Relaxed structures: RaCd2P2

One point defect at a time was put into RaCd2P2: P vacancy; Cd vacancy; Cd interstitial. The perfect cell has 25 atoms. Its lattice was held, and the atoms relaxed.

RaCd2P2 (I4/mmm), relaxed in r2SCAN (VASP):
{"group": "I4/mmm", "cell": {"a": 4.306, "c": 13.936}, "sites": [["Cd", "4d", 0, 0.5, 0.25], ["P", "4e", 0, 0, 0.3672], ["Ra", "2a", 0, 0, 0]]}

RaCd2P2 (I4/mmm), relaxed in PBEsol (VASP):
{"group": "I4/mmm", "cell": {"a": 4.254, "c": 13.597}, "sites": [["Cd", "4d", 0, 0.5, 0.25], ["P", "4e", 0, 0, 0.3706], ["Ra", "2a", 0, 0, 0]]}

RaCd2P2 (I4/mmm), relaxed in MS-PBEl (VASP):
{"group": "I4/mmm", "cell": {"a": 4.308, "c": 13.934}, "sites": [["Cd", "4d", 0, 0.5, 0.25], ["P", "4e", 0, 0, 0.3683], ["Ra", "2a", 0, 0, 0]]}

A neutral P vacancy in RaCd2P2 (I4/mmm), 25-atom cell, spin-polarized, relaxed in r2SCAN (VASP):
{"group": "I4", "cell": {"a": 9.629, "c": 13.936}, "sites": [["Cd", "4b", 0, 0.5, 0.1505], ["Cd", "8c", 0.0939, 0.1885, 0.1414], ["Cd", "8c", 0.1015, 0.1987, 0.6564], ["P", "2a", 0, 0, 0.7802], ["P", "8c", 0.0979, 0.7026, 0.2667], ["P", "8c", 0.1026, 0.7021, 0.5366], ["Ra", "2a", 0, 0, 0.3986], ["Ra", "8c", 0.107, 0.6907, 0.8967]]}

A neutral P vacancy in RaCd2P2 (I4/mmm), 25-atom cell, spin-polarized, relaxed in PBEsol (VASP) (doubtful):
{"group": "I4", "cell": {"a": 9.511, "c": 13.597}, "sites": [["Cd", "4b", 0, 0.5, 0.3498], ["Cd", "8c", 0.0951, 0.1903, 0.3439], ["Cd", "8c", 0.1002, 0.1991, 0.8554], ["P", "2a", 0, 0, 0.9821], ["P", "8c", 0.098, 0.7027, 0.4698], ["P", "8c", 0.1052, 0.7014, 0.7321], ["Ra", "2a", 0, 0, 0.5985], ["Ra", "8c", 0.1054, 0.6919, 0.0964]]}

A neutral P vacancy in RaCd2P2 (I4/mmm), 25-atom cell, spin-polarized, relaxed in MS-PBEl (VASP):
{"group": "I4", "cell": {"a": 9.632, "c": 13.934}, "sites": [["Cd", "4b", 0, 0.5, 0.1504], ["Cd", "8c", 0.0942, 0.1893, 0.142], ["Cd", "8c", 0.1014, 0.1988, 0.656], ["P", "2a", 0, 0, 0.781], ["P", "8c", 0.098, 0.7024, 0.2678], ["P", "8c", 0.103, 0.7021, 0.5353], ["Ra", "2a", 0, 0, 0.3984], ["Ra", "8c", 0.1072, 0.691, 0.8964]]}

A neutral Cd vacancy in RaCd2P2 (I4/mmm), 25-atom cell, relaxed in r2SCAN (VASP):
{"group": "I-4", "cell": {"a": 9.629, "c": 13.936}, "sites": [["Cd", "2c", 0, 0.5, 0.25], ["Cd", "8g", 0.0898, 0.1947, 0.2556], ["Cd", "8g", 0.0935, 0.2291, 0.7506], ["P", "4e", 0, 0, 0.1371], ["P", "8g", 0.1018, 0.7084, 0.6285], ["P", "8g", 0.1103, 0.6972, 0.3634], ["Ra", "2b", 0, 0, 0.5], ["Ra", "8g", 0.0991, 0.6992, 0.9992]]}

A neutral Cd vacancy in RaCd2P2 (I4/mmm), 25-atom cell, relaxed in PBEsol (VASP):
{"group": "I-4", "cell": {"a": 9.511, "c": 13.597}, "sites": [["Cd", "2b", 0, 0, 0.5], ["Cd", "8g", 0.091, 0.6954, 0.505], ["Cd", "8g", 0.0939, 0.7271, 0.0007], ["P", "4f", 0, 0.5, 0.1157], ["P", "8g", 0.1012, 0.2067, 0.8761], ["P", "8g", 0.1091, 0.1979, 0.6169], ["Ra", "2d", 0, 0.5, 0.75], ["Ra", "8g", 0.0991, 0.1985, 0.249]]}

A neutral Cd vacancy in RaCd2P2 (I4/mmm), 25-atom cell, relaxed in MS-PBEl (VASP):
{"group": "I-4", "cell": {"a": 9.632, "c": 13.934}, "sites": [["Cd", "2c", 0, 0.5, 0.25], ["Cd", "8g", 0.0902, 0.1949, 0.2553], ["Cd", "8g", 0.0937, 0.228, 0.7507], ["P", "4e", 0, 0, 0.136], ["P", "8g", 0.102, 0.7088, 0.6277], ["P", "8g", 0.1101, 0.6972, 0.3646], ["Ra", "2b", 0, 0, 0.5], ["Ra", "8g", 0.0996, 0.6993, 0.9997]]}

A neutral Cd interstitial in RaCd2P2 (I4/mmm), 25-atom cell, relaxed in r2SCAN (VASP):
{"group": "I4", "cell": {"a": 9.629, "c": 13.936}, "sites": [["Cd", "2a", 0, 0, 0.1438], ["Cd", "4b", 0, 0.5, 0.2479], ["Cd", "8c", 0.0995, 0.2048, 0.742], ["Cd", "8c", 0.1023, 0.2079, 0.2675], ["P", "2a", 0, 0, 0.3786], ["P", "2a", 0, 0, 0.6322], ["P", "8c", 0.0951, 0.698, 0.8694], ["P", "8c", 0.0987, 0.7038, 0.1374], ["Ra", "2a", 0, 0, 0.9322], ["Ra", "8c", 0.1121, 0.6948, 0.5066]]}

A neutral Cd interstitial in RaCd2P2 (I4/mmm), 25-atom cell, relaxed in PBEsol (VASP):
{"group": "I4", "cell": {"a": 9.511, "c": 13.597}, "sites": [["Cd", "2a", 0, 0, 0.1487], ["Cd", "4b", 0, 0.5, 0.246], ["Cd", "8c", 0.1004, 0.2033, 0.7402], ["Cd", "8c", 0.1031, 0.2087, 0.2708], ["P", "2a", 0, 0, 0.3856], ["P", "2a", 0, 0, 0.625], ["P", "8c", 0.0912, 0.698, 0.8719], ["P", "8c", 0.0976, 0.7086, 0.1333], ["Ra", "2a", 0, 0, 0.9348], ["Ra", "8c", 0.1109, 0.6947, 0.5057]]}

A neutral Cd interstitial in RaCd2P2 (I4/mmm), 25-atom cell, relaxed in MS-PBEl (VASP):
{"group": "I4", "cell": {"a": 9.632, "c": 13.934}, "sites": [["Cd", "2a", 0, 0, 0.1418], ["Cd", "4b", 0, 0.5, 0.2492], ["Cd", "8c", 0.0984, 0.2053, 0.742], ["Cd", "8c", 0.1024, 0.2072, 0.2669], ["P", "2a", 0, 0, 0.3793], ["P", "2a", 0, 0, 0.6311], ["P", "8c", 0.0964, 0.6985, 0.8705], ["P", "8c", 0.0982, 0.7034, 0.1368], ["Ra", "2a", 0, 0, 0.93], ["Ra", "8c", 0.1133, 0.6946, 0.5071]]}
